Crystal record: CuCdGaS3 (Cc)

This crystal was modelled from CuCdGaS3 (Cm; itself a constructed crystal) by rearranging the Cu and Cd atoms into a pattern of space group P1.

The geometry is from HSE06 (420 eV cutoff) under symmetry constraints. Values from r2SCAN, the machine-learned potential SevenNet-0 and r2SCAN+D3(BJ) follow a separate relaxation.

Computing times, on virtual CPUs of a shared AMD EPYC server
Method | k-points | One run
HSE06 | 5×5×5 | 5.5 min on 6 CPUs
r2SCAN | 5×5×5 | 3.2 min on 1 CPU
r2SCAN+D3(BJ) | 5×5×5 | 2 min on 1 CPU
HSE12 | 3×3×3 | 1.7 min on 2 CPUs
SevenNet-0 | n/a | under 1 s on 1 CPU
One run is the wall time to compute the 12-atom cell from scratch, at fixed geometry with those k-points, plus any analysis of its bands, orbitals and charges, which differs between methods.

The formation energy's elemental references include the S8 molecule.

Property | Method and value
Band gap (eV) | HSE06 gives 1.52, r2SCAN gives 0.69, r2SCAN+D3(BJ) gives 0.75
Formation energy (eV/atom) | HSE06 gives −0.725, r2SCAN gives −0.734, SevenNet-0 gives −0.579, r2SCAN+D3(BJ) gives −0.766
Volume per atom (Å³) | HSE06 gives 20.98, r2SCAN gives 20.67, SevenNet-0 gives 21.29, r2SCAN+D3(BJ) gives 20.34
Bulk modulus (GPa) | SevenNet-0 gives 62
Harmonic-mean electron mass (m_e) | r2SCAN gives 0.142, r2SCAN+D3(BJ) gives 0.147

In HSE06 the gap is direct in this ordered cell.

At 0 K, PBEsol in a DFT program finds no imaginary vibration at the zone centre.

The crystal is monoclinic, Cc (No. 9), with a = 6.807 Å, b = 11.650 Å, c = 6.800 Å, β = 111.0°. Its sites are S 4a (0.270, 0.7398, 0.142), 4a (0.268, 0.0965, 0.113), 4a (0.308, 0.4190, 0.137); Cu 4a (0.400, 0.4151, 0.500); Cd 4a (0.415, 0.0843, 0.510); Ga 4a (0.399, 0.2563, 0.014). Cd has 4 S at 2.50 to 2.57 Å; Ga has 4 S at 2.25 to 2.37 Å; Cu has 4 S at 2.32 to 2.37 Å.